Relaxed structures from a DFT study of gaseous GeCl2(NCMe); name: (acetonitrile)dichlorogermanium

They can include metastable forms and fragments. An ion may have rearranged or come apart. Learned potentials proposed many of the starting structures.

The neutral form of GeCl2(NCMe) (2 C, 2 Cl, 1 Ge, 3 H and 1 N atoms, singlet), relaxed in ωB97X-D3(BJ):
9
pbc="F F F"
Ge -2.846 0.253 -1.04
Cl -1.83 1.723 -2.345
Cl -3.006 1.486 0.79
C 1.745 -0.608 0.601
C 0.378 -0.525 0.104
N -0.695 -0.448 -0.285
H 2.101 -1.636 0.525
H 1.77 -0.29 1.644
H 2.384 0.045 0.006

The cation of GeCl2(NCMe) (2 C, 2 Cl, 1 Ge, 3 H and 1 N atoms, charge +1, doublet), relaxed in ωB97X-D3(BJ):
9
pbc="F F F"
Ge -2.151 1.194 -0.932
Cl -1.25 2.87 -1.819
Cl -3.152 1.57 0.874
C 1.483 -1.21 0.455
C 0.342 -0.424 0.036
N -0.558 0.205 -0.289
H 1.129 -2.158 0.867
H 2.033 -0.654 1.218
H 2.124 -1.393 -0.41

The anion of GeCl2(NCMe) (2 C, 2 Cl, 1 Ge, 3 H and 1 N atoms, charge -1, doublet), relaxed in ωB97X-D3(BJ):
9
pbc="F F F"
Ge -1.124 2.832 -0.254
Cl 0.769 2.382 -1.51
Cl -0.231 2.287 1.812
C 0.066 -0.767 0
C 0.168 -2.223 -0.022
N 0.247 -3.371 -0.039
H 0.773 -0.317 -0.696
H 0.268 -0.378 0.998
H -0.937 -0.446 -0.288

The neutral form of GeCl(NCMe) (2 C, 1 Cl, 1 Ge, 3 H and 1 N atoms, doublet), relaxed in ωB97X-D3(BJ):
8
pbc="F F F"
Ge -1.679 -0.319 -2.742
Cl -2.319 1.728 -2.117
C 0.928 -0.197 1.228
C 0.163 -0.32 -0.005
N -0.444 -0.404 -0.972
H 0.634 -0.984 1.924
H 1.993 -0.281 1.01
H 0.724 0.777 1.674

The cation of GeCl(NCMe) (2 C, 1 Cl, 1 Ge, 3 H and 1 N atoms, charge +1, singlet), relaxed in ωB97X-D3(BJ):
8
pbc="F F F"
Ge -1.33 -1.036 -2.648
Cl -1.765 0.965 -3.155
C 0.734 0.127 1.398
C 0.094 -0.214 0.143
N -0.413 -0.477 -0.851
H 0.544 -0.665 2.124
H 1.809 0.227 1.23
H 0.327 1.074 1.76

The anion of GeCl(NCMe) (2 C, 1 Cl, 1 Ge, 3 H and 1 N atoms, charge -1, triplet), relaxed in ωB97X-D3(BJ):
8
pbc="F F F"
Ge -0.585 3.235 -0.339
Cl -2.367 1.71 -0.272
C 0.152 -0.482 0.054
C 1.179 -1.51 0.197
N 1.984 -2.325 0.31
H -0.506 -0.474 0.922
H 0.596 0.513 -0.041
H -0.454 -0.666 -0.832
